Relaxed structures from a DFT study of B on Si's site at the extrinsic stacking fault on (111) in Si (Fd-3m)

They can include metastable forms, forms that only their symmetry keeps from distorting, and reference structures, such as a clean host or a free molecule. Many lattices were held, and may come from another functional. Learned potentials proposed many of the starting structures, and made any amorphous part.

A periodic cell with the fault and a point defect at one site (1 B and 239 Si atoms, charge -1), relaxed in r2SCAN:
240
Lattice="11.54 -6.6626 0 0 13.3252 0 0 0 31.4439" pbc="T T T"
Si 0 6.665 -0.003
Si 0 0 2.348
Si 7.693 -0.001 2.349
Si 3.846 6.662 2.349
Si 5.774 -3.335 2.356
Si 9.617 -3.333 2.352
Si 3.845 -0.001 2.352
Si 1.922 3.329 2.352
Si 5.765 3.328 2.356
Si 9.617 3.332 2.352
Si 0 6.668 2.356
Si 7.695 6.662 2.352
Si 1.922 9.995 2.352
Si 1.921 -1.11 3.14
Si 5.77 -1.111 3.137
Si 9.617 -1.111 3.138
Si 0 2.218 3.141
Si 7.693 2.221 3.137
Si 1.923 5.552 3.137
Si 5.77 5.552 3.137
Si 9.618 5.553 3.14
Si 3.847 8.883 3.137
Si 7.699 -4.446 3.151
Si 3.84 2.217 3.151
Si 0 8.89 3.151
Si 7.707 -4.45 5.513
Si 1.917 -1.108 5.498
Si 5.769 -1.112 5.494
Si 9.617 -1.111 5.494
Si -0.001 2.215 5.498
Si 3.831 2.212 5.513
Si 7.692 2.222 5.494
Si 1.921 5.552 5.494
Si 5.77 5.551 5.493
Si 9.621 5.555 5.498
Si -0.001 8.9 5.513
Si 3.847 8.884 5.494
Si 9.634 -5.563 6.316
Si 3.843 -2.219 6.279
Si 7.694 -2.222 6.28
Si 1.905 1.1 6.316
Si 5.768 1.11 6.28
Si 9.616 1.111 6.281
Si 0 4.438 6.279
Si 3.845 4.441 6.28
Si 7.696 4.443 6.279
Si 1.923 7.774 6.28
Si 5.771 7.772 6.28
Si -0.001 11.124 6.316
Si 3.837 -2.216 8.634
Si 7.695 -2.223 8.635
Si 5.766 1.109 8.635
Si 9.616 1.114 8.635
Si -0.001 4.431 8.635
Si 3.843 4.439 8.635
Si 7.702 4.447 8.634
Si 1.922 7.776 8.635
Si 5.773 7.772 8.635
Si 9.666 -5.581 8.683
Si 1.873 1.082 8.683
Si -0.001 11.161 8.683
Si 5.763 -3.328 9.408
Si 9.614 -3.344 9.417
Si 3.836 0.008 9.417
Si 7.693 0 9.414
Si 1.925 3.318 9.417
Si 5.776 3.335 9.408
Si 9.628 3.336 9.417
Si -0.001 6.656 9.408
Si 3.846 6.663 9.414
Si 7.703 6.671 9.416
Si 1.91 9.998 9.417
Si 0 0 9.681
B 11.539 -6.663 11.76
Si 9.663 -3.39 11.768
Si 5.766 -3.33 11.76
Si 3.772 -0.012 11.768
Si 7.693 0 11.767
Si 1.876 3.272 11.768
Si 5.773 3.333 11.76
Si 9.643 3.4 11.768
Si -0.001 6.658 11.761
Si 3.846 6.662 11.767
Si 7.766 6.651 11.768
Si 1.895 10.063 11.768
Si 7.697 -4.444 12.527
Si 5.734 -1.101 12.535
Si 9.626 -1.147 12.536
Si 1.702 -0.983 12.451
Si 0 1.967 12.453
Si 3.842 2.218 12.527
Si 7.72 2.247 12.536
Si 1.914 5.515 12.536
Si 5.806 5.562 12.536
Si 9.836 5.679 12.452
Si 0 8.888 12.527
Si 3.82 8.909 12.535
Si 1.892 -1.093 14.845
Si 0 2.185 14.846
Si 9.648 5.569 14.846
Si 7.693 -4.442 14.902
Si 5.761 -1.108 14.908
Si 9.619 -1.119 14.909
Si 3.847 2.221 14.902
Si 7.7 2.226 14.909
Si 1.922 5.543 14.909
Si 5.779 5.554 14.909
Si 0 8.883 14.901
Si 3.84 8.889 14.908
Si 5.769 -3.332 15.692
Si 9.632 -3.349 15.674
Si 0 -0.001 15.715
Si 3.824 -0.006 15.673
Si 7.693 -0.001 15.688
Si 1.907 3.314 15.674
Si 5.77 3.331 15.692
Si 9.623 3.353 15.673
Si 0 6.662 15.692
Si 3.847 6.662 15.688
Si 7.716 6.657 15.673
Si 1.917 10.016 15.673
Si 5.771 -3.332 18.043
Si 9.624 -3.338 18.032
Si 3.839 -0.003 18.031
Si 7.694 -0.001 18.041
Si 1.918 3.325 18.032
Si 5.771 3.331 18.043
Si 9.62 3.339 18.031
Si 0.001 6.662 18.043
Si 3.848 6.662 18.041
Si 7.703 6.66 18.031
Si 1.922 10.002 18.031
Si 0.001 0 18.058
Si 9.618 -5.553 18.838
Si 3.845 -2.22 18.83
Si 7.7 -2.224 18.825
Si 1.924 1.11 18.838
Si 5.765 1.106 18.825
Si 9.617 1.116 18.825
Si 0.001 4.439 18.83
Si 3.842 4.438 18.825
Si 7.696 4.442 18.83
Si 1.925 7.779 18.825
Si 5.776 7.769 18.825
Si 0.001 11.104 18.838
Si 9.617 -5.552 21.212
Si 3.847 -2.221 21.206
Si 7.696 -2.222 21.203
Si 1.925 1.111 21.212
Si 5.769 1.108 21.203
Si 9.617 1.112 21.203
Si 0.001 4.44 21.207
Si 3.846 4.44 21.203
Si 7.695 4.442 21.206
Si 1.925 7.775 21.203
Si 5.773 7.771 21.203
Si 0.001 11.103 21.212
Si 5.772 -3.332 21.995
Si 9.618 -3.331 22.001
Si 0.001 0 22.002
Si 3.848 -0.001 22.001
Si 7.694 -0.001 21.995
Si 1.924 3.332 22.001
Si 5.771 3.33 21.995
Si 9.617 3.33 22.001
Si 0.001 6.663 21.995
Si 3.848 6.662 21.995
Si 7.694 6.662 22.001
Si 1.925 9.993 22.001
Si 5.771 -3.332 24.352
Si 9.617 -3.331 24.356
Si 0.001 -0.001 24.358
Si 3.848 -0.001 24.356
Si 7.694 -0.001 24.352
Si 1.924 3.331 24.356
Si 5.77 3.33 24.352
Si 9.617 3.33 24.356
Si 0.001 6.662 24.352
Si 3.847 6.662 24.352
Si 7.693 6.661 24.356
Si 1.925 9.993 24.356
Si 7.694 -4.442 25.143
Si 1.925 -1.111 25.145
Si 5.772 -1.112 25.143
Si 9.618 -1.11 25.143
Si 0.001 2.221 25.145
Si 3.848 2.22 25.143
Si 7.693 2.22 25.143
Si 1.924 5.553 25.143
Si 5.77 5.551 25.143
Si 9.617 5.551 25.145
Si 0.001 8.883 25.143
Si 3.848 8.882 25.143
Si 7.693 -4.442 27.5
Si 1.925 -1.112 27.502
Si 5.771 -1.112 27.501
Si 9.617 -1.111 27.501
Si 0 2.221 27.503
Si 3.847 2.22 27.501
Si 7.693 2.22 27.501
Si 1.923 5.552 27.501
Si 5.77 5.551 27.501
Si 9.616 5.551 27.502
Si 0 8.883 27.5
Si 3.848 8.883 27.501
Si 9.617 -5.553 28.29
Si 3.848 -2.222 28.292
Si 7.694 -2.222 28.29
Si 1.924 1.11 28.29
Si 5.77 1.11 28.29
Si 9.617 1.11 28.29
Si 0.001 4.442 28.293
Si 3.847 4.441 28.29
Si 7.693 4.44 28.292
Si 1.924 7.773 28.29
Si 5.771 7.772 28.29
Si 0 11.103 28.29
Si 9.616 -5.553 30.647
Si 7.694 -2.222 30.648
Si 1.923 1.11 30.647
Si 5.769 1.109 30.648
Si 9.617 1.11 30.648
Si 3.846 4.441 30.648
Si 1.923 7.773 30.648
Si 5.77 7.772 30.648
Si 0 11.104 30.647
Si 3.848 -2.222 30.651
Si 0 4.443 30.652
Si 7.692 4.44 30.651
Si 5.773 -3.333 31.441
Si 9.617 -3.332 31.438
Si 0 -0.001 31.435
Si 3.847 0 31.438
Si 7.694 -0.001 31.436
Si 1.924 3.33 31.438
Si 5.767 3.329 31.441
Si 9.617 3.331 31.438
Si 3.847 6.662 31.436
Si 7.694 6.662 31.438
Si 1.923 9.994 31.438

A periodic cell with the fault and a point defect at one site (1 B and 239 Si atoms, charge -1), relaxed in r2SCAN:
240
Lattice="11.54 -6.6626 0 0 13.3252 0 0 0 31.4439" pbc="T T T"
Si 5.768 -3.326 -0.003
Si 9.622 -3.331 -0.003
Si 0.008 0.005 -0.003
Si 7.687 0.005 -0.003
Si 0.004 6.659 -0.003
Si 3.847 6.655 -0.003
Si 1.926 10 -0.003
Si 3.847 0.033 0.062
Si 1.952 3.316 0.062
Si 5.743 3.316 0.061
Si 5.763 -3.295 2.35
Si 9.652 -3.342 2.35
Si 0.006 0.004 2.354
Si 7.689 0.004 2.354
Si 3.847 0.255 2.433
Si 2.144 3.205 2.433
Si 5.551 3.205 2.433
Si 9.583 3.321 2.35
Si 0.028 6.639 2.35
Si 7.667 6.639 2.35
Si 3.847 6.657 2.354
Si 1.932 10.03 2.35
Si 7.694 -4.441 3.118
Si 1.97 -1.052 3.113
Si 5.725 -1.052 3.113
Si 9.62 -1.111 3.118
Si 0.074 2.233 3.113
B 3.848 2.222 3.124
Si 7.621 2.233 3.112
Si 1.951 5.484 3.113
Si 5.744 5.484 3.113
Si 9.615 5.551 3.118
Si 0.001 8.884 3.118
Si 3.848 8.888 3.118
Si 3.847 2.221 5.205
Si 7.694 -4.442 5.472
Si 1.922 -1.098 5.466
Si 5.773 -1.097 5.466
Si 9.622 -1.113 5.474
Si 0.01 2.213 5.466
Si 7.684 2.213 5.466
Si 1.936 5.548 5.466
Si 5.758 5.548 5.466
Si 9.612 5.549 5.474
Si 0.001 8.884 5.472
Si 3.847 8.89 5.474
Si 9.621 -5.551 6.249
Si 3.847 -2.211 6.248
Si 7.692 -2.218 6.249
Si 1.973 1.139 6.201
Si 5.722 1.139 6.201
Si 9.614 1.112 6.249
Si 0.009 4.437 6.248
Si 3.847 4.386 6.201
Si 7.686 4.437 6.248
Si 1.925 7.77 6.249
Si 5.77 7.77 6.249
Si 0.003 11.107 6.249
Si 9.619 -5.552 8.604
Si 3.847 -2.218 8.604
Si 7.693 -2.22 8.604
Si 1.941 1.12 8.568
Si 5.753 1.12 8.568
Si 9.615 1.11 8.604
Si 0.003 4.44 8.604
Si 3.847 4.421 8.568
Si 7.691 4.44 8.604
Si 1.924 7.771 8.604
Si 5.77 7.771 8.604
Si 0.001 11.105 8.604
Si 5.769 -3.332 9.39
Si 9.618 -3.33 9.39
Si 0.015 0.008 9.371
Si 3.847 0.005 9.385
Si 7.679 0.008 9.371
Si 1.928 3.328 9.385
Si 5.766 3.328 9.385
Si 9.617 3.332 9.39
Si 3.847 6.645 9.371
Si -0.001 6.661 9.39
Si 7.695 6.661 9.39
Si 1.925 9.993 9.39
Si 9.616 -3.332 11.744
Si 0.006 0.003 11.732
Si 3.846 0.001 11.741
Si 7.686 0.003 11.732
Si 1.925 3.329 11.741
Si 5.768 3.329 11.741
Si 9.616 3.331 11.744
Si -0.001 6.661 11.744
Si 3.846 6.654 11.732
Si 7.694 6.661 11.744
Si 1.924 9.993 11.744
Si 5.769 9.993 11.744
Si 7.693 -4.443 12.535
Si 1.925 -1.11 12.533
Si 5.769 -1.11 12.533
Si 9.612 -1.108 12.529
Si 0.002 2.221 12.533
Si 3.847 2.22 12.536
Si 7.692 2.221 12.533
Si 1.924 5.549 12.533
Si 5.77 5.55 12.533
Si 9.622 5.554 12.529
Si 0 8.883 12.535
Si 3.847 8.877 12.529
Si 7.693 -4.443 14.911
Si 1.923 -1.111 14.91
Si 5.77 -1.111 14.91
Si 9.614 -1.11 14.907
Si 0 2.22 14.91
Si 3.846 2.22 14.912
Si 7.693 2.22 14.91
Si 1.923 5.551 14.91
Si 5.77 5.551 14.91
Si 9.619 5.553 14.907
Si 0 8.883 14.911
Si 3.847 8.88 14.907
Si 9.616 -3.331 15.7
Si 0 -0.001 15.702
Si 3.846 -0.001 15.703
Si 7.692 -0.001 15.702
Si 1.923 3.33 15.703
Si 5.77 3.33 15.703
Si 9.616 3.331 15.7
Si -0.001 6.661 15.7
Si 3.846 6.661 15.702
Si 7.694 6.661 15.7
Si 1.924 9.992 15.7
Si 5.769 9.993 15.701
Si 5.769 -3.332 18.055
Si 9.617 -3.331 18.055
Si 0 -0.001 18.056
Si 3.846 -0.001 18.057
Si 7.693 -0.001 18.056
Si 1.923 3.331 18.057
Si 5.77 3.331 18.057
Si 9.617 3.331 18.055
Si 0 6.662 18.055
Si 3.847 6.662 18.056
Si 7.694 6.662 18.055
Si 1.924 9.993 18.055
Si 9.616 -5.553 18.847
Si 3.846 -2.222 18.847
Si 7.693 -2.222 18.847
Si 1.923 1.11 18.848
Si 5.77 1.109 18.848
Si 9.616 1.11 18.847
Si -0.001 4.441 18.847
Si 3.846 4.442 18.848
Si 7.693 4.441 18.847
Si 1.923 7.772 18.847
Si 5.77 7.772 18.847
Si 0 11.104 18.847
Si 9.616 -5.552 21.224
Si 3.846 -2.221 21.223
Si 7.693 -2.221 21.224
Si 1.922 1.11 21.225
Si 5.771 1.11 21.225
Si 9.616 1.11 21.224
Si -0.001 4.442 21.223
Si 3.846 4.443 21.225
Si 7.693 4.442 21.223
Si 1.923 7.773 21.224
Si 5.77 7.773 21.224
Si 0 11.104 21.224
Si 5.77 -3.331 22.016
Si 9.617 -3.331 22.016
Si 3.847 0 22.015
Si 7.695 -0.001 22.019
Si 1.923 3.332 22.015
Si 5.77 3.332 22.015
Si 9.617 3.332 22.016
Si 0 6.663 22.016
Si 3.847 6.664 22.019
Si 7.693 6.663 22.016
Si 11.539 6.662 22.019
Si 1.923 9.994 22.016
Si 5.77 -3.33 24.372
Si 9.617 -3.331 24.372
Si 3.847 0 24.371
Si 7.696 -0.001 24.377
Si 1.923 3.332 24.371
Si 5.77 3.332 24.371
Si 9.616 3.331 24.372
Si 0 6.663 24.372
Si 3.846 6.666 24.377
Si 7.693 6.663 24.372
Si 11.537 6.662 24.377
Si 1.923 9.995 24.372
Si 7.693 -4.441 25.159
Si 1.924 -1.11 25.161
Si 5.77 -1.11 25.161
Si 9.621 -1.112 25.166
Si 0 2.222 25.161
Si 3.847 2.221 25.157
Si 7.693 2.222 25.161
Si 1.923 5.552 25.161
Si 5.77 5.552 25.161
Si 9.613 5.55 25.166
Si 0 8.884 25.159
Si 3.847 8.889 25.166
Si 7.693 -4.441 27.516
Si 1.924 -1.108 27.518
Si 5.77 -1.108 27.518
Si 9.626 -1.115 27.526
Si 0.002 2.221 27.518
Si 3.847 2.222 27.513
Si 7.692 2.221 27.518
Si 9.608 5.548 27.526
Si 1.925 5.552 27.518
Si 5.768 5.552 27.518
Si 0 8.884 27.516
Si 3.847 8.895 27.526
Si 9.617 -5.553 28.303
Si 3.847 -2.207 28.323
Si 7.695 -2.22 28.303
Si 1.925 1.112 28.305
Si 5.769 1.112 28.305
Si 9.617 1.11 28.303
Si 0.012 4.436 28.323
Si 3.847 4.441 28.305
Si 7.682 4.436 28.323
Si 1.925 7.775 28.303
Si 5.769 7.775 28.303
Si -0.001 11.106 28.303
Si 9.618 -5.554 30.659
Si 3.847 -2.189 30.688
Si 7.696 -2.218 30.66
Si 1.935 1.118 30.661
Si 5.759 1.118 30.66
Si 9.616 1.108 30.659
Si 0.027 4.427 30.688
Si 3.847 4.429 30.66
Si 7.667 4.427 30.688
Si 11.538 4.445 30.659
Si 1.927 7.775 30.659
Si 5.767 7.775 30.659
Si 9.612 3.332 31.441
Si 7.691 6.659 31.441

A periodic cell with the fault and a point defect at one site (1 B and 239 Si atoms, charge -1), relaxed in r2SCAN:
240
Lattice="11.54 -6.6626 0 0 13.3252 0 0 0 31.4439" pbc="T T T"
Si -0.001 0 2.064
Si 5.774 -3.333 2.334
Si 9.628 -3.335 2.326
Si 3.836 -0.008 2.326
Si 7.693 0.001 2.332
Si 1.91 3.327 2.326
Si 5.765 3.329 2.334
Si 9.614 3.344 2.326
Si 0 6.669 2.334
Si 3.846 6.663 2.332
Si 7.703 6.655 2.326
Si 1.925 10.007 2.326
Si 7.701 -4.446 3.108
Si 1.874 -1.082 3.061
Si 5.766 -1.109 3.109
Si 9.617 -1.114 3.109
Si 0 2.164 3.061
Si 3.838 2.216 3.108
Si 7.696 2.224 3.109
Si 1.922 5.549 3.109
Si 5.773 5.554 3.109
Si 9.665 5.581 3.061
Si 0 8.893 3.108
Si 3.844 8.887 3.109
Si 1.906 -1.1 5.428
Si 0 2.201 5.428
Si 9.634 5.563 5.428
Si 7.696 -4.443 5.464
Si 5.768 -1.109 5.464
Si 9.617 -1.111 5.464
Si 3.843 2.22 5.464
Si 7.694 2.223 5.464
Si 1.922 5.551 5.464
Si 5.771 5.553 5.464
Si 0 8.887 5.464
Si 3.845 8.885 5.464
Si 9.621 -5.554 6.245
Si 3.832 -2.212 6.231
Si 1.918 1.108 6.245
Si -0.001 4.425 6.231
Si 7.708 4.451 6.231
Si 0 11.11 6.246
Si 7.692 -2.221 6.25
Si 5.769 1.113 6.25
Si 9.618 1.111 6.25
Si 3.847 4.441 6.25
Si 1.922 7.773 6.25
Si 5.77 7.775 6.25
Si 9.618 -5.553 8.603
Si 3.84 -2.217 8.594
Si 7.693 -2.22 8.606
Si 1.921 1.11 8.603
Si 5.769 1.111 8.606
Si 9.617 1.111 8.606
Si 0 4.435 8.593
Si 3.846 4.442 8.606
Si 7.699 4.446 8.594
Si 1.923 7.773 8.606
Si 5.77 7.774 8.606
Si 0 11.107 8.603
Si 5.765 -3.328 9.387
Si 9.617 -3.332 9.391
Si 0 0.001 9.395
Si 3.845 0.001 9.391
Si 7.693 0.001 9.394
Si 1.922 3.33 9.391
Si 5.774 3.335 9.387
Si 9.618 3.333 9.392
Si 0 6.658 9.387
Si 3.847 6.663 9.394
Si 7.695 6.664 9.391
Si 1.922 9.996 9.392
Si 5.767 -3.33 11.745
Si 9.617 -3.331 11.747
Si 0 0 11.75
Si 3.846 0 11.748
Si 7.693 0 11.749
Si 1.923 3.331 11.747
Si 5.772 3.333 11.745
Si 9.616 3.332 11.748
Si 0 6.66 11.745
Si 3.846 6.663 11.749
Si 7.694 6.662 11.747
Si 1.923 9.995 11.748
Si 7.692 -4.441 12.538
Si 1.923 -1.11 12.542
Si 5.769 -1.11 12.54
Si 9.617 -1.111 12.54
Si 0 2.221 12.541
Si 3.848 2.222 12.538
Si 7.694 2.222 12.54
Si 1.923 5.552 12.54
Si 5.771 5.553 12.54
Si 9.617 5.553 12.541
Si 0 8.883 12.538
Si 3.846 8.884 12.54
Si 7.693 -4.441 14.916
Si 1.924 -1.11 14.918
Si 5.77 -1.11 14.917
Si 9.617 -1.11 14.916
Si 0 2.221 14.917
Si 3.847 2.221 14.916
Si 7.694 2.221 14.917
Si 1.924 5.552 14.916
Si 5.77 5.552 14.917
Si 9.617 5.552 14.918
Si 0 8.883 14.916
Si 3.847 8.884 14.917
Si 5.77 -3.331 15.708
Si 9.617 -3.331 15.709
Si 0 0 15.709
Si 3.847 0 15.709
Si 7.693 0 15.708
Si 1.924 3.332 15.709
Si 5.77 3.331 15.708
Si 9.617 3.331 15.709
Si 0 6.662 15.708
Si 3.847 6.663 15.708
Si 7.693 6.663 15.709
Si 1.924 9.994 15.709
Si 5.771 -3.331 18.062
Si 9.618 -3.331 18.063
Si 0.001 0 18.062
Si 3.848 -0.001 18.063
Si 7.694 0 18.062
Si 1.924 3.332 18.063
Si 5.771 3.331 18.062
Si 9.617 3.331 18.063
Si 0.001 6.662 18.062
Si 3.847 6.662 18.062
Si 7.694 6.662 18.063
Si 1.925 9.994 18.063
Si 9.617 -5.552 18.853
Si 3.848 -2.222 18.857
Si 7.694 -2.221 18.854
Si 1.924 1.11 18.853
Si 5.771 1.11 18.854
Si 9.618 1.11 18.854
Si 0.001 4.442 18.857
Si 3.848 4.441 18.854
Si 7.693 4.441 18.857
Si 1.924 7.773 18.854
Si 5.77 7.773 18.854
Si 0.001 11.104 18.853
Si 9.617 -5.553 21.229
Si 3.849 -2.222 21.235
Si 7.694 -2.222 21.23
Si 1.924 1.11 21.229
Si 5.771 1.11 21.23
Si 9.618 1.11 21.23
Si 0.001 4.443 21.235
Si 3.847 4.441 21.23
Si 7.692 4.44 21.235
Si 1.924 7.773 21.23
Si 5.771 7.773 21.23
Si 0.001 11.104 21.229
Si 5.775 -3.334 22.028
Si 9.617 -3.332 22.023
Si 0.001 0 22.02
Si 3.848 0 22.023
Si 7.694 0 22.021
Si 1.925 3.331 22.023
Si 5.767 3.329 22.028
Si 9.618 3.331 22.023
Si 0.001 6.666 22.028
Si 3.848 6.662 22.021
Si 7.694 6.663 22.023
Si 1.924 9.993 22.023
Si 5.779 -3.337 24.387
Si 9.619 -3.333 24.379
Si 0.001 -0.001 24.374
Si 3.845 -0.001 24.379
Si 7.694 -0.001 24.377
Si 1.922 3.329 24.379
Si 5.762 3.326 24.387
Si 9.618 3.333 24.379
Si 0.001 6.672 24.387
Si 3.847 6.662 24.377
Si 7.696 6.661 24.379
Si 1.924 9.995 24.379
Si 7.705 -4.449 25.183
Si 1.923 -1.11 25.165
Si 5.771 -1.112 25.163
Si 9.618 -1.11 25.163
Si 0.001 2.219 25.165
Si 3.836 2.214 25.183
Si 7.693 2.221 25.163
Si 1.923 5.552 25.164
Si 5.77 5.551 25.163
Si 9.619 5.553 25.165
Si 0.001 8.896 25.183
Si 3.849 8.883 25.163
Si 7.72 -4.457 27.548
Si 1.912 -1.104 27.52
Si 5.769 -1.114 27.52
Si 9.62 -1.111 27.52
Si 0 2.207 27.521
Si 3.821 2.205 27.548
Si 7.692 2.223 27.52
Si 5.771 5.549 27.519
Si 1.921 5.552 27.52
Si 9.628 5.559 27.521
Si 0 8.914 27.548
Si 3.848 8.886 27.52
Si 3.839 -2.217 28.301
Si 7.696 -2.225 28.301
Si 5.766 1.11 28.301
Si 9.62 1.114 28.301
Si 0 4.432 28.301
Si 3.845 4.437 28.301
Si 7.701 4.446 28.301
Si 1.921 7.777 28.301
Si 5.775 7.773 28.301
Si 9.645 -5.568 28.365
Si 1.896 1.094 28.365
Si 0 11.136 28.365
Si 9.835 -5.679 30.737
Si 3.841 -2.217 30.658
Si 7.72 -2.245 30.654
Si 1.704 0.984 30.737
Si 5.736 1.099 30.654
Si 9.625 1.146 30.654
Si 0 4.435 30.658
Si 3.82 4.417 30.654
Si 7.699 4.445 30.658
Si 1.916 7.808 30.654
Si 5.804 7.762 30.654
Si 0 11.358 30.737
Si 9.643 -3.4 31.416
Si 5.772 -3.332 31.422
B 0 0.001 31.426
Si 3.774 0.012 31.417
Si 7.694 0 31.422
Si 1.897 3.262 31.417
Si 5.768 3.33 31.422
Si 9.663 3.389 31.417
Si 0.001 6.665 31.422
Si 3.847 6.662 31.422
Si 7.766 6.674 31.417
Si 1.877 10.052 31.416
